Relaxed structures: Be3Nb on amorphous ZrO2

The learned potential PET-MAD made the oxide and the electrode by melting and quenching. DFT then relaxed the atoms toward forces of 0.1 eV/Å.

A periodic stack of oxide and electrode (Be86Nb28O84Zr42), relaxed in r2SCAN:
240
Lattice="10.5 0 0 0 10.5 0 0 0 26.1333" pbc="T T T"
Zr 3.669 2.631 0.166
O 6.944 5.427 0.166
Zr 1.477 6.031 0.211
Zr 9.592 9.409 0.605
Zr 10.288 2.444 0.888
O 8.41 7.611 0.928
Zr 6.997 1.137 1.1
O 0.755 4.349 1.127
O 0.54 7.846 1.077
O 5.28 8.142 1.164
O 0.481 0.43 1.27
O 3.716 0.64 1.275
O 5.484 2.818 1.35
O 8.213 2.917 1.504
O 7.963 9.895 1.821
O 5.089 5.698 1.919
Zr 6.925 4.475 2.034
O 2.846 2.791 2.123
O 2.859 8.899 2.063
O 2.366 6.169 2.157
Zr 2.119 0.282 2.507
Zr 7.394 8.04 2.582
Zr 4.141 7.34 2.815
O 0.151 2.575 2.936
O 7.832 6.011 3.037
Zr 1.052 7.676 3.046
O 6.177 0.936 3.074
Zr 1.593 4.194 3.119
Zr 4.623 2.474 3.356
O 9.209 8.092 3.642
O 0.313 5.858 3.707
O 6.194 3.78 3.833
O 0.885 9.623 3.754
O 5.777 7.884 3.915
O 3.204 0.95 4.102
O 8.788 0.714 4.182
O 3.434 4.155 4.193
O 2.749 7.587 4.343
Zr 9.105 6.211 4.746
Zr 9.814 2.468 4.899
O 8.801 4.235 4.874
Zr 6.899 0.657 5.008
O 1.102 3.482 5.033
Zr 9.828 9.667 5.183
O 5.25 1.877 5.311
O 7.8 9.188 5.716
Zr 6.744 4.018 5.926
O 7.251 6.097 5.871
O 10.461 7.735 5.941
Zr 3.689 0.569 6.048
O 5.394 9.852 6.022
O 10.487 0.935 6.108
O 7.825 2.211 6.061
Zr 2.808 4.098 6.134
Zr 6.094 7.739 6.282
O 1.718 5.759 6.35
Zr 2.317 7.702 6.408
O 2.193 9.76 6.495
O 4.241 6.982 6.604
O 2.756 2.166 6.741
O 4.803 4.099 6.682
Be 8.043 9.206 7.34
Be 10.176 7.857 7.544
Be 5.809 9.981 7.549
Be 1.076 5.668 7.723
Nb 9.871 0.456 7.982
Be 1.959 1.961 8.007
Be 5.08 3.344 8.032
Be 9.462 4.567 8.024
Be 4.282 7.013 8.231
Be 1.943 9.941 8.169
Nb 7.709 2.459 8.363
Be 8.078 6.744 8.477
Be 0.917 3.813 8.751
Be 4.007 9.132 8.885
Be 7.624 0.093 8.969
Be 2.179 7.65 9.082
Be 5.545 0.706 9.165
Be 8.919 8.479 9.193
Be 6.052 6.069 9.251
Be 3.346 0.756 9.414
Nb 6.368 8.557 9.373
Be 6.243 3.954 9.504
Be 8.072 4.852 9.54
Be 0.46 8.982 9.532
Be 2.757 3.251 9.722
Be 4.351 4.787 9.72
Nb 10.292 6.165 9.677
Be 2.36 5.56 9.77
Be 9.661 3.469 9.906
Nb 0.843 1.34 10.005
Be 8.864 1.568 10.299
Be 2.469 9.386 10.383
Be 9.288 10.117 10.413
Nb 4.821 2.35 10.816
Be 4.581 9.955 10.837
Be 1.01 4.097 10.882
Nb 4.315 7.138 10.864
Be 7.591 3.208 10.961
Nb 7.576 6.815 11.097
Be 5.822 4.948 11.27
Be 9.771 8.176 11.257
Nb 6.834 0.708 11.464
Be 9.302 4.825 11.53
Be 0.713 9.797 11.519
Be 2.909 0.592 11.594
Nb 1.468 7.302 11.594
Be 2.22 2.506 11.716
Be 10.151 2.772 12.022
Be 6.014 8.728 11.992
Be 8.178 9.212 12.039
Nb 3.386 4.588 12.093
Be 9.448 0.738 12.204
Be 0.678 5.223 12.647
Be 7.574 4.702 12.709
Be 1.07 1.025 12.751
Be 4.736 0.05 12.897
Be 5.732 3.532 12.987
Be 8.076 2.456 13.134
Be 3.405 6.828 13.226
Nb 2.555 9.173 13.171
Nb 9.249 6.661 13.346
Be 1.355 3.439 13.441
Nb 5.805 6.162 13.508
Be 9.431 4.141 13.575
Be 4.86 8.4 13.738
Nb 10.176 9.276 13.734
Be 8.059 0.23 13.76
Be 7.321 8.242 13.763
Be 6.17 1.572 13.894
Nb 3.338 1.947 13.868
Be 2.408 5.293 14.231
Be 1.257 7.12 14.152
Be 4.427 4.291 14.641
Be 6.243 10.038 14.574
Be 1.499 0.322 14.702
Nb 10.167 2.083 14.707
Be 0.436 4.903 14.779
Nb 7.085 3.902 15.197
Be 7.691 6.655 15.406
Nb 3.832 9.881 15.447
Be 9.145 5.09 15.53
Be 5.949 8.103 15.507
Be 1.377 8.82 15.7
Nb 3.653 7.01 15.785
Be 10.068 7.021 15.815
Be 10.289 0.048 15.924
Be 1.528 6.092 16.011
Nb 7.75 1.215 16.062
Nb 2.213 3.601 16.079
Be 5.921 5.964 16.111
Nb 8.457 9.007 16.07
Nb 4.838 1.941 16.169
Be 4.762 4.346 16.73
Be 9.309 3.347 16.79
Be 5.991 9.948 16.761
Nb 1.771 0.969 17.043
Be 0.157 5.23 17.183
Be 6.792 7.538 17.428
Be 2.574 9.037 17.525
Be 6.827 3.129 17.619
Be 1.135 7.385 17.593
Be 4.713 8.445 17.596
Be 0.386 9.474 17.596
Nb 8.017 5.402 17.715
Be 4.061 0.1 17.76
Nb 9.409 1.082 18.145
Nb 2.743 5.364 18.097
Be 5.235 6.209 18.103
Be 5.948 1.126 18.289
Be 3.457 2.34 18.334
Be 7.379 9.509 18.297
Be 0.563 3.263 18.375
Be 9.475 8.095 18.353
O 7.051 3.835 18.995
Be 1.256 1.129 19.326
O 4.625 5.38 19.314
O 8.591 5.629 19.729
O 5.827 1.254 19.846
O 7.293 9.344 19.819
O 3.657 2.519 19.902
Zr 0.247 5.973 19.861
O 9.665 7.819 19.904
O 8.571 1.828 19.984
O 0.282 3.609 19.959
Zr 0.835 9.16 20.189
Zr 5.454 3.537 20.287
O 2.197 5.317 20.274
Zr 3.519 7.014 20.342
Zr 7.527 7.351 20.33
Zr 3.88 0.39 20.681
Zr 8.717 3.754 20.67
O 2.986 9.064 20.697
O 1.674 1.107 20.759
Zr 7.432 0.458 21.041
Zr 2.086 3.28 21.021
O 5.598 7.307 20.993
O 9.492 10.115 21.108
O 6.865 4.595 21.468
O 3.954 4.166 21.778
O 10.131 5.287 21.791
O 5.546 10.078 21.97
O 6.096 2.28 22.134
O 7.787 8 22.357
O 0.809 8.509 22.517
O 3.467 1.14 22.558
O 8.885 3.072 22.623
O 3.598 6.963 22.553
Zr 5.634 8.04 22.905
Zr 9.471 9.287 22.888
O 1.624 3.413 23.04
O 7.786 0.233 23.103
Zr 6.552 4.018 23.42
Zr 3.392 4.783 23.596
O 10.472 0.557 23.67
Zr 5.376 1.033 23.696
Zr 10.233 4.697 23.688
Zr 2.369 8.04 23.778
O 8.161 5.24 23.87
Zr 1.92 1.105 24.04
O 5.277 5.588 23.95
O 4.28 9.12 23.993
O 1.687 5.959 24.111
Zr 8.815 1.713 24.16
O 4.552 3.131 24.279
O 6.931 2.353 24.649
O 6.351 7.626 24.822
O 9.227 8.688 24.894
O 1.989 9.719 24.928
O 3.791 0.96 25.028
O 9.883 3.188 25.09
Zr 8.202 6.795 25.225
O 10.115 5.989 25.343
O 1.719 2.219 25.716
O 3.213 7.434 25.702
O 5.942 0.132 25.83
O 3.379 4.8 25.866
Zr 5.078 6.314 26.049
O 8.862 0.887 26.104
Zr 4.039 9.564 26.129

A periodic stack of oxide and electrode (Be86Nb28O84Zr42), relaxed in r2SCAN:
240
Lattice="10.5 0 0 0 10.5 0 0 0 26.7049" pbc="T T T"
O 8.385 7.034 0.075
Zr 1.887 3.302 0.321
O 8.062 9.593 0.257
O 2.572 1.351 0.613
Zr 9.284 2.962 0.728
O 5.199 1.336 0.964
O 0.274 4.66 1.124
O 3.069 6.719 1.273
O 0.306 7.202 1.539
O 8.173 4.479 1.56
Zr 2.075 8.606 1.624
Zr 9.196 8.591 1.553
O 7.896 1.575 1.652
O 0.294 2.212 1.811
O 0.428 9.8 1.78
O 3.328 3.599 1.877
O 5.779 5.334 1.936
O 3.638 9.938 2.015
Zr 3.72 1.626 2.38
Zr 3.883 5.506 2.704
O 8.335 7.168 2.827
Zr 0.126 5.771 3.03
Zr 0.178 0.764 3.242
O 6.186 9.688 3.163
O 8.758 9.807 3.208
Zr 7.29 5.047 3.302
Zr 7.242 1.025 3.583
O 1.899 5.158 3.587
O 2.322 8.388 3.599
O 2.162 1.146 3.656
O 6.715 3.219 3.835
O 4.572 7.161 3.755
Zr 4.255 9.234 3.905
O 5.032 1.37 4.038
O 9.115 1.835 4.131
O 9.285 4.806 4.289
Zr 7.368 8.418 4.257
O 4.311 4.595 4.625
O 0.218 7.107 4.56
O 6.931 6.339 4.837
O 0.422 10.283 5.158
O 0.895 2.775 5.369
O 7.482 0.062 5.505
Zr 5.379 2.945 5.463
O 5.597 8.54 5.517
Zr 2.24 4.382 5.569
O 3.197 9.859 5.556
Zr 1.772 8.22 5.74
Zr 9.44 3.094 5.755
Zr 5.006 6.516 5.816
O 2.866 6.472 5.891
Zr 1.988 0.951 6.038
O 8.32 8.174 5.997
O 3.364 2.626 6.106
Zr 9.426 6.455 6.072
O 7.302 2.805 6.219
Zr 9.388 9.856 6.612
O 5.88 4.779 6.68
O 0.692 5.29 6.742
O 9.465 1.429 6.947
O 8.681 4.722 6.943
O 0.05 8.062 6.874
Be 7.25 4.133 7.276
Nb 5.868 9.632 7.3
Nb 7.329 1.305 7.677
Be 3.34 2.992 7.67
Be 5.014 4.709 7.985
Nb 2.459 5.732 8.153
Be 4.403 7.687 8.284
Be 1.371 10.068 8.283
Be 0.343 7.72 8.354
Be 4.866 1.432 8.56
Be 2.404 8.254 8.628
Nb 10.056 5.068 8.7
Be 1.547 3.233 8.948
Be 7.962 9.761 8.88
Nb 10.228 1.373 8.957
Be 2.561 1.348 9.082
Be 6.2 3.213 9.058
Be 3.957 9.751 9.091
Be 8.297 3.009 9.317
Be 4.7 5.999 9.54
Nb 6.417 7.874 9.75
Be 10.01 9.47 9.667
Be 9.149 7.249 9.777
Be 6.035 10.417 9.792
Nb 3.9 3.618 10.032
Be 7.848 1.023 10.134
Nb 7.423 5.203 10.225
Be 1.113 6.995 10.215
Be 1.364 4.688 10.323
Be 3.529 7.65 10.253
Be 5.865 1.941 10.541
Be 9.963 3.429 10.621
Be 3.998 0.813 10.719
Nb 1.869 9.796 10.657
Be 8.156 9.383 10.954
Be 2.952 5.755 11.067
Be 4.542 9.2 11.36
Nb 1.759 2.364 11.455
Be 7.841 2.746 11.462
Be 8.103 7.225 11.593
Be 10.281 8.351 11.603
Nb 9.764 0.758 11.705
Be 5.857 3.851 11.702
Nb 5.248 6.401 11.862
Nb 10.176 5.687 11.986
Be 6.617 8.542 12.227
Be 4.339 2.171 12.269
Nb 6.413 0.46 12.446
Nb 2.349 7.701 12.637
Be 9.869 3.203 12.816
Be 7.829 4.495 12.76
Be 8.643 8.931 12.988
Nb 2.807 10.494 13.089
Nb 3.726 4.348 13.256
Be 8.118 2.198 13.427
Be 1.201 4.065 13.374
Be 4.932 8.68 13.401
Be 0.214 9.678 13.417
Be 6.132 2.788 13.496
Be 0.622 1.439 13.871
Be 2.532 2.324 13.889
Be 10.327 7.461 13.865
Be 8.774 0.267 13.975
Be 5.942 4.945 13.953
Nb 7.535 6.763 13.967
Be 4.723 6.69 14.337
Be 6.918 9.406 14.252
Be 4.512 1.709 14.437
Nb 2.101 6.151 14.772
Be 7.528 3.8 14.924
Nb 9.767 5.125 14.904
Be 3.429 8.587 14.888
Be 9.424 2.493 15.014
Be 1.214 8.773 15.025
Be 4.935 10.235 14.985
Be 5.388 3.442 15.324
Be 10.204 0.154 15.545
Nb 7.068 1.208 15.485
Be 1.156 3.271 15.459
Be 5.837 8.129 15.559
Be 3.299 3.235 15.65
Be 4.259 5.172 15.665
Nb 8.663 8.477 15.746
Nb 2.377 0.625 15.857
Be 0.331 7.115 16.163
Nb 6.663 5.794 16.427
Be 4.145 7.077 16.428
Be 2.296 8.04 16.715
Be 4.288 9.264 16.772
Be 6.583 3.269 16.873
Be 6.453 9.758 16.918
Be 8.591 3.956 16.998
Be 9.056 6.326 17.037
Be 4.622 3.955 17.221
Be 8.605 10.485 17.24
Nb 4.706 1.458 17.349
Nb 10.232 1.952 17.308
Be 2.323 2.738 17.402
Nb 2.213 5.459 17.395
Nb 0.27 9.321 17.534
Be 7.77 1.9 17.795
Be 5.719 7.876 17.758
Be 2.669 9.647 18.02
Be 4.699 5.864 18.077
Be 7.916 8.174 18.216
Be 1.638 0.937 18.347
Be 3.72 7.825 18.446
Be 0.825 3.626 18.675
Be 4.864 9.828 18.666
Be 6.02 3.648 18.771
Be 3.525 3.835 18.856
Be 1.665 7.827 18.905
Be 9.193 2.921 19.167
Be 9.858 0.458 19.353
O 4.82 0.687 19.419
O 1.044 4.893 19.514
O 7.959 8.098 19.769
O 6.107 3.218 20.226
Zr 9.902 8.301 20.234
O 3.459 3.938 20.376
Zr 2.913 5.971 20.377
O 8.888 3.435 20.542
O 1.539 7.725 20.559
Zr 6.034 8.177 20.621
Zr 4.276 2.173 20.814
Zr 2.7 9.508 20.828
O 9.629 10.326 20.801
O 2.522 1.052 21.198
O 9.713 6.271 21.169
Zr 0.06 4.484 21.27
O 4.523 6.72 21.45
O 4.518 9.441 21.654
Zr 7.269 3.192 21.837
O 6.998 9.734 21.823
O 7.029 6.801 21.885
O 1.79 5.378 22.062
O 5.563 1.739 22.425
O 1.624 9.602 22.61
Zr 8.83 10.325 22.73
O 3.298 2.965 22.875
O 8.843 4.351 22.904
O 9.583 8.361 22.915
O 8.183 1.778 22.954
O 6.071 4.303 23.012
Zr 8.721 6.416 22.992
Zr 1.882 1.244 23.15
O 0.721 3.228 23.104
Zr 5.477 6.349 23.219
Zr 5.607 10.217 23.287
O 10.411 0.814 23.758
Zr 2.169 4.714 23.911
Zr 0.919 8.174 24.007
O 2.548 7.086 24.111
O 5.318 8.249 24.063
O 0.036 6.15 24.165
O 3.265 0.363 24.298
Zr 9.487 2.805 24.286
Zr 4.88 3.054 24.284
O 7.448 9.848 24.338
O 4.142 5.253 24.368
O 7.287 6.489 24.47
O 5.516 1.185 25.02
O 3.034 3.126 25.339
Zr 6.93 8.28 25.665
O 8.367 1.944 25.811
O 6.036 3.81 25.843
O 8.916 4.54 25.804
O 0.268 8.143 25.848
O 0.32 2.799 25.857
Zr 3.529 6.854 25.935
O 1.899 5.367 25.967
Zr 3.892 0.189 26.268
Zr 10.306 6.093 26.299
O 5.528 6.777 26.357
O 2.948 8.797 26.357
O 5.604 9.575 26.441
Zr 6.92 0.799 26.669
Zr 6.967 5.253 26.681

A periodic stack of oxide and electrode (Be86Nb28O84Zr42), relaxed in r2SCAN:
240
Lattice="10.5 0 0 0 10.5 0 0 0 26.8566" pbc="T T T"
O 2.902 2.012 0.002
Zr 4.068 3.847 0.122
O 5.747 5.099 0.115
Zr 7.697 9.334 0.108
O 9.293 3.156 0.329
O 1.737 7.951 0.449
Zr 7.507 1.959 0.46
O 5.441 2.243 0.536
O 2.846 5.338 0.786
O 9.767 8.758 0.78
O 0.87 0.594 0.918
O 8.126 5.49 1.246
O 6.185 10.489 1.205
O 8.6 0.429 1.3
O 3.402 10.258 1.287
Zr 6.147 6.619 1.397
O 0.265 5.618 1.544
O 1.167 3.156 1.672
O 4.708 8.019 1.683
Zr 9.376 7.064 1.995
O 7.45 8.173 2.039
Zr 2.743 8.452 2.112
Zr 2.494 1.482 2.155
O 3.79 3.348 2.32
O 7.492 2.97 2.377
Zr 9.472 3.86 2.396
Zr 10.062 10.369 2.528
Zr 2.142 4.764 2.74
Zr 5.624 9.635 3.033
O 10.03 1.881 3.189
O 5.996 5.866 3.177
O 2.379 6.78 3.182
O 1.689 10.195 3.162
O 10.379 8.274 3.27
O 4.286 0.888 3.356
Zr 5.749 2.418 3.354
O 8.815 5.632 3.627
O 6.704 0.681 3.92
O 0.409 4.239 3.967
O 3.897 8.899 3.997
O 2.246 2.07 4.26
O 6.628 8.693 4.546
O 9.376 10.219 4.472
O 3.089 4.853 4.666
Zr 6.911 6.658 4.767
Zr 2.863 0.029 4.955
O 5.503 3.193 5.123
Zr 0.268 2.19 5.155
Zr 3.092 6.867 5.181
Zr 10.498 8.536 5.385
Zr 9.776 5.362 5.467
O 8.868 7.33 5.473
O 0.855 6.554 5.557
Zr 7.696 10.076 5.589
O 9.095 3.297 5.677
O 5.053 6.875 5.652
O 2.113 8.704 5.725
Zr 3.433 3.174 5.803
O 0.998 0.431 5.929
O 7.43 5.268 6.146
O 3.76 1.161 6.394
O 7.088 1.246 6.501
O 1.425 3.309 6.474
Zr 7.363 3.246 6.856
O 9.458 9.524 6.886
Be 4.992 7.643 7.021
Be 2.593 8.664 7.231
Be 7.473 5.903 7.588
O 3.757 3.75 7.688
Be 3.755 0.401 7.788
Nb 0.397 0.3 8.045
Be 8.61 9.216 8.145
Be 3.324 7.083 8.184
Be 6.779 7.984 8.224
Nb 6.573 0.386 8.295
Nb 1.417 2.906 8.549
Be 3.367 4.869 8.742
Be 4.806 3.118 8.751
Be 5.307 6.492 8.833
Be 8.617 4.337 8.899
Be 9.346 2.274 9.016
Be 1.583 6.545 9.096
Be 6.706 4.975 9.35
Be 10.273 5.494 9.314
Be 8.273 6.807 9.395
Nb 4.726 9.033 9.359
Nb 1.971 8.965 9.537
Be 2.551 0.87 9.562
Be 8.568 0.379 9.801
Be 4.771 1.061 9.844
Be 10.092 9.359 9.913
Be 7.423 8.91 10.056
Nb 6.891 2.577 10.172
Be 3.559 6.635 10.178
Be 10.321 3.701 10.323
Be 4.838 4.79 10.349
Be 1.875 4.798 10.352
Be 10.492 7.369 10.473
Be 6.513 0.113 10.776
Nb 0.355 1.15 10.843
Nb 3.371 2.804 10.928
Nb 6.028 6.888 11.214
Be 3.457 10.444 11.288
Nb 8.348 4.998 11.354
Be 1.799 7.022 11.369
Be 8.57 7.669 11.378
Be 0.278 5.561 11.457
Be 9.264 9.864 11.654
Be 9.193 2.735 11.804
Be 3.623 8.119 11.806
Be 8.014 1.012 12.008
Be 5.412 3.855 12.144
Be 5.455 9.261 12.063
Nb 1.15 9.33 12.249
Nb 3.318 5.487 12.512
Nb 5.358 1.279 12.601
Nb 1.022 3.591 12.646
Be 2.349 1.198 12.734
Be 7.364 2.965 12.737
Be 7.747 6.698 13.06
Nb 10.186 7.095 13.307
Nb 7.83 9.176 13.332
Be 3.684 9.766 13.341
Be 3.596 2.959 13.413
Be 6.698 5.016 13.422
Nb 10.094 1.173 13.663
Nb 5.362 7.341 13.853
Nb 9.175 4.526 13.995
Be 7.378 1.203 14.067
Be 4.822 4.511 14.165
Nb 2.379 7.687 14.269
Be 1.02 5.422 14.524
Be 5.851 9.942 14.465
Be 1.89 10.42 14.452
Be 3.795 1.168 14.617
Be 1.886 2.167 14.613
Be 6.294 3.061 14.641
Be 2.569 4.234 14.614
Be 0.059 9.283 14.563
Be 8.234 6.693 15.053
Be 3.823 5.82 15.319
Be 8.487 2.501 15.612
Be 7.925 10.414 15.636
Be 5.827 1.192 15.712
Be 8.987 8.58 15.666
Be 6.784 8.282 15.78
Nb 6.318 5.325 15.957
Nb 3.942 9.598 15.959
Be 1.474 9.173 16.11
Nb 0.488 3.49 16.157
Be 2.345 0.964 16.252
Nb 3.95 3.204 16.265
Be 4.857 7.349 16.317
Be 8.793 4.803 16.388
Nb 0.122 6.815 16.385
Be 2.193 5.341 16.536
Nb 10.326 0.811 16.79
Be 6.515 2.944 16.943
Be 2.737 7.458 16.941
Be 6.18 9.92 17.099
Be 8.067 6.843 17.303
Be 4.143 5.654 17.426
Be 10.358 9.03 17.402
Be 7.741 1.085 17.494
Be 8.248 9.365 17.528
Be 1.932 2.053 17.845
Be 8.953 2.948 17.769
Nb 4.428 1.007 18.081
Be 7.514 4.723 18.087
Be 5.953 6.55 18.149
Be 4.465 8.4 18.134
Be 9.615 5.292 18.195
Nb 2.202 9.901 18.321
Be 5.489 4.357 18.358
Be 1.373 6.288 18.443
Be 3.263 3.774 18.602
Be 9.675 7.519 18.805
Be 6.569 8.824 18.947
Be 6.982 2.622 18.951
Be 0.045 1.311 19.203
O 1.778 6.227 19.913
O 3.187 3.931 20.129
Zr 3.821 6.069 20.127
O 4.607 1.022 20.197
O 9.89 8.056 20.312
O 2.31 9.779 20.354
O 6.917 2.609 20.463
O 6.576 9.253 20.48
Zr 4.426 9.443 20.471
O 0.245 1.339 20.726
Zr 7.527 4.559 20.669
Zr 4.826 2.91 20.837
O 9.525 4.393 21.117
Zr 0.254 6.187 21.267
Zr 0.587 9.627 21.323
O 7.081 6.437 21.41
O 4.577 7.505 21.352
Zr 8.053 8.303 21.386
Zr 0.136 2.913 22.041
O 1.462 7.754 22.132
O 9.165 9.867 22.291
O 1.138 4.774 22.441
O 3.953 5.262 22.37
O 6.251 4.019 22.474
O 9.4 6.986 22.636
O 4.119 2.343 22.704
O 3.931 9.857 22.729
Zr 5.666 6.311 22.894
O 1.328 10.152 23.091
O 6.803 0.82 23.335
O 9.273 2.328 23.265
O 7.129 8.36 23.307
O 1.66 2.484 23.414
Zr 2.855 0.857 23.679
Zr 2.719 4.343 23.695
Zr 2.507 8.144 23.788
Zr 5.886 2.639 23.919
Zr 5.601 9.555 23.945
Zr 8.756 0.548 23.967
O 4.576 7.691 24.003
O 7.276 5.87 24.314
Zr 8.883 7.331 24.5
O 2.511 6.189 24.657
O 4.673 0.965 24.762
O 4.349 3.77 24.94
O 0.67 7.842 24.956
O 9.101 9.271 25.196
O 0.062 0.933 25.339
O 2.609 9.827 25.268
O 7.159 3.198 25.484
O 1.506 4.065 25.663
O 9.707 5.801 25.665
O 7.603 0.637 25.794
O 5.702 9.313 25.907
Zr 7.778 5.032 26.097
Zr 0.606 9.559 26.142
Zr 1.239 6.108 26.288
O 7.566 7.345 26.4
Zr 0.709 2.441 26.577
Zr 4.609 0.388 26.731

A periodic stack of oxide and electrode (Be86Nb28O84Zr42), relaxed in r2SCAN:
240
Lattice="10.5 0 0 0 10.5 0 0 0 26.7677" pbc="T T T"
Zr 7.612 5.009 0.009
Zr 6.654 1.526 0.143
O 8.553 2.788 0.083
Zr 4.041 6.205 0.196
O 8.105 10.314 0.192
Zr 3.945 9.741 0.341
O 2.188 5.72 0.64
O 10.375 1.109 1.028
O 8.199 7.023 1.143
O 0.245 3.651 1.213
O 4.966 0.936 1.388
O 3.48 7.994 1.352
O 2.551 0.181 1.546
O 10.311 8.908 1.456
O 5.866 8.914 1.684
O 2.935 3.435 1.826
O 0.17 6.331 1.885
O 7.73 4.308 1.966
O 5.076 5.907 1.952
Zr 9.091 2.626 2.126
O 7.379 1.458 2.153
Zr 1.51 4.769 2.394
Zr 0.747 10.445 2.555
Zr 3.575 1.815 2.675
Zr 9.32 7.507 2.859
Zr 6.437 10.359 3.115
Zr 4.252 7.554 3.192
Zr 6.289 4.812 3.279
O 9.865 1.165 3.558
O 2.642 6.266 3.603
O 9.97 3.796 3.682
O 8.025 9.009 3.654
O 1.948 1.203 3.814
O 4.847 3.458 3.854
O 7.747 6.285 3.891
O 4.914 0.908 4.063
O 0.166 9.055 4.099
O 2.062 3.829 4.365
O 5.527 8.792 4.379
O 3.032 8.692 4.529
O 5.175 6.109 4.591
O 10.217 6.461 4.576
Zr 0.573 2.438 4.813
O 7.329 3.681 4.753
O 7.406 0.748 4.892
Zr 1.41 7.585 5.139
Zr 3.579 4.81 5.207
Zr 8.95 4.946 5.292
Zr 9.075 10.163 5.257
Zr 5.906 2.204 5.424
Zr 6.904 7.543 5.367
O 10.34 1.04 6.081
O 10.271 3.768 6.248
Zr 4.187 9.43 6.197
O 2.506 6.163 6.252
O 8.492 8.414 6.264
O 4.393 3.417 6.457
O 7.479 5.828 6.498
O 5.37 0.524 6.607
O 5.376 7.868 6.742
Be 1.692 9.137 7.415
Be 10.496 3.632 7.759
Be 6.231 0.924 7.863
Nb 9.817 8.206 7.95
Nb 0.011 0.615 8.019
Be 4.267 3.394 8.065
Nb 2.185 6.821 8.138
Be 5.063 7.46 8.191
Nb 6.848 5.401 8.376
Be 6.467 2.91 8.453
Be 1.824 2.239 8.564
Be 8.565 2.313 8.613
Be 8.136 0.006 8.663
Be 2.708 0.327 8.674
Be 2.017 4.29 8.86
Be 0.21 5.599 8.939
Be 3.419 8.804 8.931
Be 8.907 4.624 9.264
Be 3.926 5.239 9.336
Be 1.244 9.157 9.401
Be 4.839 1.6 9.491
Be 7.145 7.591 9.488
Nb 5.755 9.665 9.722
Be 8.911 6.667 9.765
Be 6.93 1.374 9.96
Be 5.383 3.846 9.987
Nb 0.137 3.16 10.137
Be 1.134 0.768 10.215
Be 7.664 3.322 10.204
Be 0.416 7.297 10.207
Be 9.244 1.16 10.428
Be 1.805 5.553 10.536
Nb 9.222 9.225 10.462
Nb 4.859 7.288 10.649
Be 2.436 7.73 10.675
Nb 3.05 2.681 10.778
Be 10.115 5.5 11.111
Nb 3.262 10.138 11.11
Nb 7.175 5.492 11.356
Be 7.076 8.189 11.493
Be 1.013 9.32 11.479
Be 5.296 0.976 11.6
Be 7.26 10.485 11.604
Be 6.156 2.988 11.726
Be 9.084 7.207 11.948
Nb 4.109 5.014 12.026
Be 8.22 2.244 12.137
Be 1.055 4.194 12.294
Be 9.189 4.146 12.422
Be 5.503 9.417 12.402
Be 8.975 0.327 12.604
Nb 0.859 1.204 12.588
Nb 1.145 7.081 12.727
Be 3.588 8.297 12.88
Be 10.198 9.171 13.036
Be 2.724 3.051 13.163
Be 4.797 2.742 13.255
Nb 5.689 6.95 13.463
Be 1.792 9.427 13.469
Be 8.338 6.049 13.639
Nb 3.576 0.641 13.676
Nb 7.87 8.669 13.798
Nb 6.71 0.993 13.93
Nb 7.08 3.944 13.889
Be 2.034 4.862 14.014
Be 10.332 5.129 14.029
Be 3.36 6.419 14.049
Nb 9.939 2.639 14.419
Be 9.559 0.111 14.523
Be 5.257 9.418 14.549
Be 4.312 4.465 14.559
Be 9.746 6.97 14.949
Be 1.291 6.571 14.997
Be 1.393 0.307 15.184
Be 0.394 8.706 15.2
Be 5.131 2.483 15.411
Be 7.115 6.525 15.396
Nb 2.295 2.802 15.536
Nb 3.101 8.299 15.461
Be 4.914 6.232 15.809
Be 7.927 10.172 15.799
Be 0.749 4.744 16.017
Be 2.788 5.577 15.963
Be 6.206 4.362 16.16
Nb 8.761 4.965 16.308
Nb 7.979 2.275 16.352
Nb 3.8 0.361 16.569
Be 10.061 0.514 16.552
Be 6.22 0.552 16.682
Nb 6.039 8.488 16.672
Be 4.144 4.168 16.791
Be 0.016 2.903 16.951
Nb 8.698 7.939 17.041
Be 1.529 9.547 17.052
Nb 0.822 7.084 17.305
Be 1.483 1.232 17.415
Be 6.587 6.089 17.448
Be 5.529 2.484 17.55
Be 2.166 4.498 17.667
Be 3.877 6.396 17.691
Be 3.356 2.507 17.77
Be 8.111 10.429 17.818
Be 3.676 8.737 17.898
Be 0.012 4.862 18.04
Be 7.051 3.999 18.055
Be 9.567 1.425 18.404
Be 9.051 3.489 18.476
Be 10.313 9.755 18.595
Be 5.478 10.027 18.701
Be 7.445 2.05 18.834
Be 8.482 5.561 18.798
Be 5.459 7.527 18.837
Be 3.119 0.518 18.873
Be 4.921 4.295 18.893
O 0.443 9.665 20.085
O 1.508 2.987 20.247
O 7.955 5.765 20.269
O 5.784 10.136 20.257
O 2.891 0.708 20.382
O 7.116 1.926 20.368
O 5.492 7.455 20.358
Zr 7.84 0.023 20.522
O 4.867 4.17 20.522
O 0.373 6.517 20.632
Zr 0.676 1.131 20.668
O 2.934 7.909 20.716
Zr 7.045 3.861 20.838
Zr 0.337 4.587 20.934
Zr 4.013 6.181 21.151
Zr 3.279 2.737 21.338
Zr 7.25 7.169 21.352
Zr 0.965 8.233 21.361
Zr 4.054 9.654 21.351
O 8.507 8.734 21.456
O 2.504 4.797 21.577
O 9.442 0.97 21.701
O 8.938 3.939 21.923
O 5.767 5.991 22.4
O 1.714 1.906 22.496
O 2.27 9.463 22.572
O 4.275 0.848 22.653
O 6.624 3.008 22.74
O 7.228 0.038 22.772
O 0.483 5.073 23.035
O 5.013 8.762 22.968
O 8.215 6.764 23.149
O 3.351 6.765 23.152
Zr 8.349 1.809 23.263
O 3.768 3.405 23.272
O 0.207 8.261 23.27
Zr 8.753 8.875 23.631
Zr 2.374 4.99 23.832
Zr 9.111 5.037 23.814
Zr 5.582 0.023 24.1
Zr 5.432 6.994 24.229
Zr 2.652 1.583 24.312
Zr 2.294 8.395 24.334
O 9.526 3.025 24.383
O 9.274 0.129 24.453
Zr 5.563 3.453 24.506
O 6.862 8.567 24.626
O 7.241 4.747 24.72
O 6.938 1.621 24.828
O 1.839 3.452 25.129
O 4.349 5.224 25.058
O 1.571 6.495 25.054
O 3.29 10.154 25.06
O 4.513 1.83 25.2
O 0.984 1.072 25.479
O 4.035 7.832 25.594
O 9.219 8.217 25.708
O 9.574 5.372 25.888
Zr 0.133 2.815 26.123
O 1.229 8.791 26.069
O 5.723 10.137 26.151
O 6.221 6.604 26.258
Zr 10.105 10.124 26.303
O 6.051 3.539 26.655
Zr 0.342 6.948 26.673
Zr 7.235 8.492 26.763
